Relaxed structures from a DFT study of the ligand transfer F* + Hhfac → hfac* + HF, which hands hfac to a top Hf atom (originally bonded to 6 F) on HfF4(100)

They can include metastable forms and reference structures, such as a clean host or a free molecule. Learned potentials proposed many of the starting structures, and made any amorphous part.

A slab (C5F134H2Hf32O2), relaxed in r2SCAN+rVV10 with the first 54 atoms held:
175
Lattice="12.5099 0 0 -3.1301 12.1119 0 0 0 30" pbc="T T F"
F 6.862 3.337 6
F -0.847 4.198 6.009
F -0.958 9.393 6
F 3.844 10.254 6.009
F 12.185 1.041 6.611
F 3.534 3.062 6.595
F 4.365 7.097 6.611
F 8.224 9.118 6.595
F 9.27 5.714 6.898
F 1.45 11.769 6.898
F 7.005 0.626 7.086
F -0.815 6.682 7.086
F 9.272 3.13 7.294
F 1.452 9.186 7.294
Hf 7.364 2.529 7.61
Hf 10.753 4.718 7.566
Hf -0.456 8.585 7.61
Hf 2.933 10.774 7.566
F 1.586 2.205 8.095
F 6.276 8.261 8.095
F 4.196 5.037 8.199
F 8.885 11.093 8.199
F 5.468 2.561 8.308
F 10.158 8.617 8.308
F 11.482 2.902 8.389
F 3.661 8.958 8.389
Hf -0.117 1.059 8.47
Hf 3.429 3.119 8.461
Hf 4.573 7.115 8.47
Hf 8.118 9.175 8.461
F 7.421 4.031 8.985
F -0.319 5.206 9.028
F -0.399 10.087 8.985
F 4.371 11.262 9.028
F 1.973 4.347 9.243
F 6.662 10.404 9.243
F 10.512 0.708 9.254
F 3.602 1.217 9.28
F 8.157 1.512 9.276
F 6.129 6.044 9.302
F 2.691 6.764 9.254
F 8.292 7.274 9.28
F 0.337 7.568 9.277
F -1.691 12.1 9.302
F 9.638 5.04 9.384
F 1.818 11.096 9.384
F 0.243 1.979 10.409
F 4.248 3.604 10.396
Hf 7.881 5.522 10.368
Hf 1.084 5.927 10.354
F 4.932 8.034 10.409
F 8.938 9.661 10.396
Hf 0.06 11.578 10.368
Hf 5.774 11.983 10.354
F 7.152 0.326 11.408
F 0.608 4.201 11.446
F 6.29 4.601 11.419
F 2.777 5.398 11.41
F -0.662 6.355 11.411
F -1.533 10.644 11.409
F 7.463 11.455 11.425
F 4.668 0.395 11.497
F 2.284 0.91 11.524
F 9.425 1.507 11.53
F 8.666 3.906 11.456
F 9.351 6.44 11.513
F 6.978 6.981 11.517
F 1.632 7.577 11.504
F 0.85 9.978 11.461
F 5.295 10.262 11.462
F 0.001 0.384 12.346
Hf 0.913 2.277 12.334
F 2.787 3.071 12.346
Hf 4.384 4.427 12.312
F 4.686 6.447 12.336
Hf 5.605 8.321 12.337
Hf 9.077 10.48 12.307
F 7.469 9.141 12.361
F 5.175 2.573 12.749
F 11.421 2.563 12.715
F 3.61 8.64 12.727
F 9.846 8.625 12.74
F -0.273 8.136 13.045
Hf 5.959 0.71 13.109
Hf 9.431 2.88 13.129
F 10.363 4.748 13.064
Hf 10.658 6.768 13.12
Hf 1.606 8.921 13.114
F 2.507 10.812 13.093
F 7.555 2.068 13.152
F 0.894 3.63 13.919
F 5.675 4.772 13.94
F 3.161 4.895 13.94
F -2.115 10.812 13.913
F 4.507 11.817 13.879
F 3.99 0.522 13.956
F 9.76 0.983 14.026
F 1.596 1.229 14.031
F 8.094 4.231 13.975
F -0.21 5.808 13.96
F 8.757 6.58 14.025
F 1.904 7.056 14.007
F 6.291 7.248 14.03
F 5.613 9.646 13.96
F 0.263 10.223 14.026
F 7.876 10.938 14.001
F -1.673 7.545 15.039
Hf 6.116 11.338 15.048
F 6.06 1.331 15.061
F 10.158 3.209 15.057
Hf 1.454 5.274 15.092
Hf 7.152 5.68 15.111
F 2.346 9.265 15.059
Hf -0.67 11.747 15.071
F 8.298 0.757 16.136
F 2.279 3.655 16.054
F 6.782 3.818 16.105
F -0.185 4.449 16.143
F 4.491 10.481 16.13
F -2.456 12.087 16.113
F 0.572 6.842 16.215
F 6.938 9.793 16.168
F -1.055 9.998 16.209
F 1.112 11.296 16.163
F 8.873 5.191 16.25
F 5.477 5.907 16.319
F 2.931 6.068 16.273
F 7.588 7.279 16.3
F 10.579 0.044 16.442
F 2.817 1.161 16.406
Hf 2.628 10.169 16.941
Hf 6.881 1.985 16.996
Hf 10.462 4.119 16.996
Hf -0.902 8.066 16.982
F 11.541 2.3 17.144
F 4.885 2.384 17.098
F 3.561 8.341 17.139
F 9.602 8.488 17.05
F 8.814 2.867 17.289
F 10.889 6.142 17.324
F 0.959 9.024 17.324
F 6.206 0.033 17.397
Hf 12.032 0.456 17.812
Hf 7.685 8.757 17.835
Hf 2.889 2.668 17.873
Hf 4.175 6.519 17.913
F 5.838 7.81 17.926
F 3.915 4.467 18.036
F 8.909 10.569 18.081
F 1.298 1.142 18.383
F 1.429 3.701 18.53
F -0.996 8.263 18.848
F 6.878 2.142 18.864
F 10.572 4.053 18.863
F 2.552 6.591 18.886
F 2.813 10.083 18.88
F 6.669 9.923 18.996
F 8.254 7.535 19.184
F 11.089 0.686 19.417
F 3.627 1.97 19.461
O 5.413 5.867 19.515
F 7.825 4.756 19.742
H 3.688 9.123 19.696
O 4.237 8.309 19.919
C 6.156 6.267 20.439
C 7.25 5.254 20.834
C 5.16 8.459 20.825
F 4.638 10.755 20.881
C 6.069 7.486 21.133
F 6.669 4.252 21.506
F 8.184 5.799 21.611
C 5.143 9.768 21.616
H 6.805 7.698 21.892
F 6.359 10.1 22.032
F 4.355 9.603 22.693

A slab (C5F134H2Hf32O2), relaxed in r2SCAN+rVV10 with the first 54 atoms held:
175
Lattice="12.5099 0 0 -3.1301 12.1119 0 0 0 30" pbc="T T F"
F 6.862 3.337 6
F -0.847 4.198 6.009
F -0.958 9.393 6
F 3.844 10.254 6.009
F 12.185 1.041 6.611
F 3.534 3.062 6.595
F 4.365 7.097 6.611
F 8.224 9.118 6.595
F 9.27 5.714 6.898
F 1.45 11.769 6.898
F 7.005 0.626 7.086
F -0.815 6.682 7.086
F 9.272 3.13 7.294
F 1.452 9.186 7.294
Hf 7.364 2.529 7.61
Hf 10.753 4.718 7.566
Hf -0.456 8.585 7.61
Hf 2.933 10.774 7.566
F 1.586 2.205 8.095
F 6.276 8.261 8.095
F 4.196 5.037 8.199
F 8.885 11.093 8.199
F 5.468 2.561 8.308
F 10.158 8.617 8.308
F 11.482 2.902 8.389
F 3.661 8.958 8.389
Hf -0.117 1.059 8.47
Hf 3.429 3.119 8.461
Hf 4.573 7.115 8.47
Hf 8.118 9.175 8.461
F 7.421 4.031 8.985
F -0.319 5.206 9.028
F -0.399 10.087 8.985
F 4.371 11.262 9.028
F 1.973 4.347 9.243
F 6.662 10.404 9.243
F 10.512 0.708 9.254
F 3.602 1.217 9.28
F 8.157 1.512 9.276
F 6.129 6.044 9.302
F 2.691 6.764 9.254
F 8.292 7.274 9.28
F 0.337 7.568 9.277
F -1.691 12.1 9.302
F 9.638 5.04 9.384
F 1.818 11.096 9.384
F 0.243 1.979 10.409
F 4.248 3.604 10.396
Hf 7.881 5.522 10.368
Hf 1.084 5.927 10.354
F 4.932 8.034 10.409
F 8.938 9.661 10.396
Hf 0.06 11.578 10.368
Hf 5.774 11.983 10.354
F 7.156 0.306 11.411
F 0.609 4.204 11.448
F 6.29 4.6 11.414
F 2.782 5.404 11.413
F -0.664 6.362 11.42
F -1.536 10.653 11.414
F 7.47 11.457 11.412
F 4.663 0.399 11.5
F 2.287 0.917 11.519
F 9.437 1.51 11.524
F 8.662 3.913 11.468
F 9.353 6.442 11.51
F 6.98 6.981 11.522
F 1.616 7.571 11.511
F 0.838 9.969 11.457
F 5.304 10.258 11.455
F 0.003 0.391 12.347
Hf 0.917 2.273 12.333
F 2.784 3.081 12.346
Hf 4.388 4.428 12.309
F 4.696 6.446 12.348
Hf 5.604 8.326 12.338
Hf 9.076 10.484 12.311
F 7.473 9.141 12.377
F 5.165 2.575 12.742
F 11.42 2.57 12.711
F 3.604 8.631 12.707
F 9.854 8.625 12.745
Hf 5.957 0.713 13.109
F 7.549 2.069 13.089
Hf 9.428 2.871 13.124
F 10.335 4.75 13.08
Hf 10.653 6.765 13.122
F -0.271 8.122 13.1
Hf 1.607 8.925 13.118
F 2.512 10.812 13.058
F 0.9 3.619 13.921
F 5.707 4.771 13.931
F 5.584 9.671 13.938
F -2.133 10.818 13.928
F 4.472 11.832 13.933
F 4.025 0.522 13.994
F 9.725 1.001 14.044
F 1.621 1.22 14.027
F 3.186 4.895 13.956
F -0.218 5.783 13.956
F 8.709 6.571 14.001
F 1.918 7.037 14.007
F 0.253 10.247 14
F 7.857 10.99 13.965
F 8.101 4.168 14.054
F 6.288 7.274 14.053
F 6.082 1.443 15.038
F 2.339 9.275 15.025
F 10.235 3.205 15.054
Hf 1.459 5.268 15.079
Hf 7.148 5.692 15.115
F -1.73 7.488 15.059
Hf 6.114 11.326 15.071
Hf -0.664 11.74 15.089
F 2.305 3.638 16.032
F 7.048 9.732 16.02
F -2.446 12.103 16.136
F 8.307 0.758 16.152
F 6.762 3.905 16.202
F -0.154 4.408 16.151
F 8.943 5.212 16.192
F 0.53 6.826 16.175
F -1.099 9.966 16.191
F 4.547 10.464 16.175
F 1.081 11.258 16.191
F 5.416 5.974 16.25
F 2.834 1.159 16.421
F 2.85 6.033 16.359
F 7.541 7.208 16.432
F 10.594 0.021 16.462
Hf 10.478 4.109 16.937
Hf 6.875 1.994 16.979
Hf -0.915 8.055 16.985
F 3.578 8.303 17.028
Hf 2.646 10.145 16.973
F 4.884 2.409 17.123
F 9.569 8.414 17.112
F 8.81 2.885 17.212
F 6.193 0.057 17.336
F 11.499 2.306 17.257
F 0.946 8.984 17.281
F 10.933 6.091 17.362
Hf 12.034 0.423 17.847
Hf 7.634 8.826 17.84
Hf 2.883 2.685 17.869
Hf 4.199 6.533 17.893
F 5.776 7.887 18.049
F 3.923 4.492 18.078
F 9.01 10.55 18.117
F 1.288 1.183 18.376
F 1.426 3.752 18.497
F 6.584 10.263 18.561
F 2.798 10.062 18.84
F 6.936 2.152 18.852
F 10.298 4.098 18.864
F -0.979 8.214 18.854
F 2.715 6.804 19.02
F 8.128 7.895 19.422
F 11.176 0.676 19.495
F 3.603 2.021 19.48
H 8.845 4.416 19.469
O 5.404 5.951 19.574
O 7.962 4.818 19.687
F 4.404 8.226 20.692
C 5.684 6.259 20.754
C 7.893 5.205 20.92
F 10.134 5.724 21.347
C 6.821 5.859 21.468
C 4.673 7.176 21.475
F 9.514 3.665 21.63
F 3.545 6.505 21.709
C 9.139 4.941 21.77
H 6.899 6.158 22.5
F 5.141 7.632 22.64
F 8.923 5.182 23.062

A slab (C5F134H2Hf32O2), relaxed in r2SCAN+rVV10 with the first 54 atoms held:
175
Lattice="12.5099 0 0 -3.1301 12.1119 0 0 0 30" pbc="T T F"
F 6.862 3.337 6
F -0.847 4.198 6.009
F -0.958 9.393 6
F 3.844 10.254 6.009
F 12.185 1.041 6.611
F 3.534 3.062 6.595
F 4.365 7.097 6.611
F 8.224 9.118 6.595
F 9.27 5.714 6.898
F 1.45 11.769 6.898
F 7.005 0.626 7.086
F -0.815 6.682 7.086
F 9.272 3.13 7.294
F 1.452 9.186 7.294
Hf 7.364 2.529 7.61
Hf 10.753 4.718 7.566
Hf -0.456 8.585 7.61
Hf 2.933 10.774 7.566
F 1.586 2.205 8.095
F 6.276 8.261 8.095
F 4.196 5.037 8.199
F 8.885 11.093 8.199
F 5.468 2.561 8.308
F 10.158 8.617 8.308
F 11.482 2.902 8.389
F 3.661 8.958 8.389
Hf -0.117 1.059 8.47
Hf 3.429 3.119 8.461
Hf 4.573 7.115 8.47
Hf 8.118 9.175 8.461
F 7.421 4.031 8.985
F -0.319 5.206 9.028
F -0.399 10.087 8.985
F 4.371 11.262 9.028
F 1.973 4.347 9.243
F 6.662 10.404 9.243
F 10.512 0.708 9.254
F 3.602 1.217 9.28
F 8.157 1.512 9.276
F 6.129 6.044 9.302
F 2.691 6.764 9.254
F 8.292 7.274 9.28
F 0.337 7.568 9.277
F -1.691 12.1 9.302
F 9.638 5.04 9.384
F 1.818 11.096 9.384
F 0.243 1.979 10.409
F 4.248 3.604 10.396
Hf 7.881 5.522 10.368
Hf 1.084 5.927 10.354
F 4.932 8.034 10.409
F 8.938 9.661 10.396
Hf 0.06 11.578 10.368
Hf 5.774 11.983 10.354
F 7.153 0.325 11.409
F 0.608 4.201 11.446
F 6.29 4.601 11.419
F 2.777 5.399 11.41
F -0.662 6.356 11.412
F -1.533 10.644 11.409
F 7.463 11.455 11.425
F 4.668 0.395 11.497
F 2.284 0.91 11.524
F 9.425 1.507 11.531
F 8.666 3.906 11.457
F 9.351 6.44 11.513
F 6.978 6.981 11.518
F 1.631 7.577 11.504
F 0.85 9.978 11.461
F 5.295 10.262 11.461
F 0.001 0.384 12.346
Hf 0.913 2.277 12.334
F 2.787 3.072 12.347
Hf 4.384 4.427 12.311
F 4.686 6.448 12.337
Hf 5.605 8.321 12.336
Hf 9.077 10.48 12.307
F 7.469 9.141 12.362
F 5.175 2.573 12.749
F 11.421 2.563 12.714
F 3.61 8.639 12.725
F 9.847 8.625 12.74
F -0.273 8.136 13.047
Hf 5.959 0.71 13.109
Hf 9.431 2.88 13.129
F 10.362 4.748 13.065
Hf 10.658 6.768 13.119
Hf 1.606 8.921 13.114
F 2.507 10.813 13.092
F 7.555 2.068 13.152
F 0.894 3.63 13.92
F 5.676 4.772 13.941
F 3.161 4.896 13.94
F -2.115 10.812 13.913
F 4.506 11.818 13.882
F 3.991 0.522 13.956
F 9.76 0.983 14.028
F 1.596 1.229 14.031
F 8.093 4.229 13.977
F -0.209 5.808 13.96
F 8.755 6.58 14.025
F 1.905 7.056 14.008
F 6.291 7.249 14.032
F 5.611 9.647 13.958
F 0.264 10.222 14.027
F 7.876 10.94 14.001
F -1.674 7.543 15.039
Hf 6.116 11.338 15.048
F 6.06 1.334 15.061
F 10.159 3.209 15.057
Hf 1.454 5.274 15.092
Hf 7.152 5.68 15.111
F 2.35 9.265 15.057
Hf -0.67 11.747 15.07
F 8.299 0.757 16.137
F 2.279 3.656 16.053
F 6.781 3.82 16.109
F -0.185 4.448 16.144
F 4.495 10.481 16.133
F -2.456 12.086 16.115
F 8.874 5.191 16.249
F 0.57 6.84 16.215
F 6.943 9.788 16.158
F -1.054 9.998 16.209
F 1.112 11.295 16.163
F 5.476 5.909 16.319
F 2.93 6.069 16.275
F 7.589 7.276 16.306
F 10.576 0.038 16.449
F 2.818 1.161 16.404
Hf 2.629 10.169 16.94
Hf 6.882 1.984 16.995
Hf 10.462 4.118 16.995
Hf -0.902 8.066 16.982
F 11.539 2.297 17.145
F 4.886 2.383 17.102
F 3.567 8.342 17.141
F 9.602 8.489 17.05
F 8.815 2.867 17.287
F 10.889 6.143 17.326
F 0.961 9.021 17.319
F 6.207 0.032 17.396
Hf 12.033 0.456 17.813
Hf 7.684 8.761 17.833
Hf 2.889 2.668 17.872
Hf 4.175 6.519 17.915
F 5.843 7.802 17.936
F 3.916 4.467 18.038
F 8.91 10.568 18.086
F 1.301 1.142 18.38
F 1.428 3.702 18.529
F -0.992 8.266 18.848
F 6.883 2.139 18.864
F 10.571 4.053 18.862
F 2.554 6.594 18.889
F 2.805 10.083 18.879
F 6.653 9.939 18.969
F 8.257 7.56 19.198
F 11.11 0.689 19.428
F 3.621 1.971 19.463
O 5.406 5.871 19.526
F 7.825 4.767 19.747
H 3.685 9.129 19.701
O 4.237 8.318 19.923
C 6.154 6.275 20.443
C 7.248 5.263 20.839
C 5.164 8.471 20.822
F 4.621 10.763 20.882
C 6.073 7.499 21.13
F 6.667 4.26 21.51
F 8.181 5.807 21.617
C 5.158 9.785 21.606
H 6.815 7.713 21.883
F 6.382 10.13 21.984
F 4.404 9.617 22.707

A slab (C5F133HHf32O2), relaxed in r2SCAN+rVV10 with the first 54 atoms held:
173
Lattice="12.5099 0 0 -3.1301 12.1119 0 0 0 30" pbc="T T F"
F 6.862 3.337 6
F -0.847 4.198 6.009
F -0.958 9.393 6
F 3.844 10.254 6.009
F 12.185 1.041 6.611
F 3.534 3.062 6.595
F 4.365 7.097 6.611
F 8.224 9.118 6.595
F 9.27 5.714 6.898
F 1.45 11.769 6.898
F 7.005 0.626 7.086
F -0.815 6.682 7.086
F 9.272 3.13 7.294
F 1.452 9.186 7.294
Hf 7.364 2.529 7.61
Hf 10.753 4.718 7.566
Hf -0.456 8.585 7.61
Hf 2.933 10.774 7.566
F 1.586 2.205 8.095
F 6.276 8.261 8.095
F 4.196 5.037 8.199
F 8.885 11.093 8.199
F 5.468 2.561 8.308
F 10.158 8.617 8.308
F 11.482 2.902 8.389
F 3.661 8.958 8.389
Hf -0.117 1.059 8.47
Hf 3.429 3.119 8.461
Hf 4.573 7.115 8.47
Hf 8.118 9.175 8.461
F 7.421 4.031 8.985
F -0.319 5.206 9.028
F -0.399 10.087 8.985
F 4.371 11.262 9.028
F 1.973 4.347 9.243
F 6.662 10.404 9.243
F 10.512 0.708 9.254
F 3.602 1.217 9.28
F 8.157 1.512 9.276
F 6.129 6.044 9.302
F 2.691 6.764 9.254
F 8.292 7.274 9.28
F 0.337 7.568 9.277
F -1.691 12.1 9.302
F 9.638 5.04 9.384
F 1.818 11.096 9.384
F 0.243 1.979 10.409
F 4.248 3.604 10.396
Hf 7.881 5.522 10.368
Hf 1.084 5.927 10.354
F 4.932 8.034 10.409
F 8.938 9.661 10.396
Hf 0.06 11.578 10.368
Hf 5.774 11.983 10.354
F 7.165 0.3 11.435
F 0.607 4.206 11.45
F 6.29 4.6 11.409
F 2.782 5.402 11.412
F -0.671 6.368 11.399
F -1.54 10.66 11.413
F 7.467 11.457 11.415
F 4.663 0.401 11.503
F 2.289 0.924 11.516
F 9.44 1.513 11.517
F 8.67 3.915 11.467
F 9.356 6.44 11.504
F 6.981 6.981 11.521
F 1.614 7.564 11.525
F 0.831 9.967 11.459
F 5.303 10.256 11.451
F 0.001 0.391 12.347
Hf 0.918 2.273 12.33
Hf 4.391 4.431 12.31
F 4.695 6.451 12.347
Hf 5.603 8.328 12.336
Hf 9.069 10.484 12.314
F 2.788 3.085 12.358
F 7.469 9.142 12.376
F 5.17 2.578 12.732
F 11.424 2.566 12.717
F 3.602 8.631 12.707
F 9.855 8.626 12.735
F 2.505 10.812 13.042
Hf 5.948 0.719 13.123
F 7.556 2.055 13.11
Hf 9.433 2.861 13.128
F 10.346 4.752 13.098
Hf 10.662 6.766 13.102
F -0.27 8.133 13.09
Hf 1.61 8.932 13.127
F 0.906 3.614 13.922
F 5.712 4.777 13.92
F -0.179 5.795 13.897
F 5.56 9.683 13.935
F -2.131 10.814 13.918
F 4.023 0.516 14.001
F 9.703 0.952 14.02
F 1.62 1.218 14.02
F 8.095 4.189 13.997
F 3.183 4.916 13.961
F 8.715 6.595 13.977
F 1.928 7.066 14.04
F 6.299 7.286 14.045
F 0.26 10.243 14.021
F 7.851 10.969 13.981
F 4.407 11.823 14.011
F 6.053 1.499 15.044
F 10.173 3.156 15.047
F -1.724 7.468 15.041
F 2.366 9.301 15.047
Hf 1.441 5.272 15.065
Hf 7.196 5.695 15.083
Hf 6.09 11.318 15.088
Hf -0.682 11.739 15.088
F 2.308 3.671 16.039
F 7.013 9.693 16.005
F -0.185 4.427 16.098
F -2.456 12.099 16.12
F 8.295 0.778 16.168
F 6.781 3.936 16.181
F 8.964 5.202 16.155
F 5.391 5.983 16.159
F 0.511 6.821 16.173
F -1.127 9.958 16.173
F 4.534 10.433 16.244
F 1.04 11.268 16.217
F 2.825 1.181 16.403
F 2.811 6.066 16.394
F 7.534 7.178 16.437
F 7.433 12.068 16.487
Hf 6.861 2.037 16.984
Hf 10.488 4.084 16.977
Hf -0.943 8.047 16.976
Hf 2.604 10.183 16.998
F 11.544 2.235 17.067
F 4.856 2.526 17.133
F 9.548 8.42 17.076
F 3.41 8.278 17.228
F 6.155 0.099 17.3
F 8.802 2.905 17.283
F 0.907 8.992 17.27
F 10.905 6.1 17.369
Hf 12.027 0.43 17.837
Hf 4.29 6.509 17.778
Hf 7.639 8.84 17.822
Hf 2.834 2.676 17.871
F 5.731 7.968 17.926
F 9.012 10.548 18.111
F 3.721 4.573 18.176
F 1.307 1.124 18.382
F 1.313 3.679 18.455
F 6.603 10.259 18.595
F 10.714 3.944 18.829
F -1.007 8.236 18.844
F 6.855 2.164 18.853
O 5.9 5.647 18.902
F 2.666 10.174 18.874
F 8.04 7.806 19.363
F 11.145 0.732 19.458
F 3.58 2.067 19.489
F 8.273 4.83 19.503
O 3.652 6.974 19.654
C 6.201 5.779 20.115
C 7.495 5.075 20.553
C 4.206 6.96 20.81
F 7.175 3.912 21.134
C 5.442 6.43 21.099
F 8.17 5.811 21.436
F 3.251 8.924 21.65
F 2.132 7.084 21.905
C 3.355 7.617 21.899
H 5.82 6.475 22.108
F 3.896 7.457 23.111
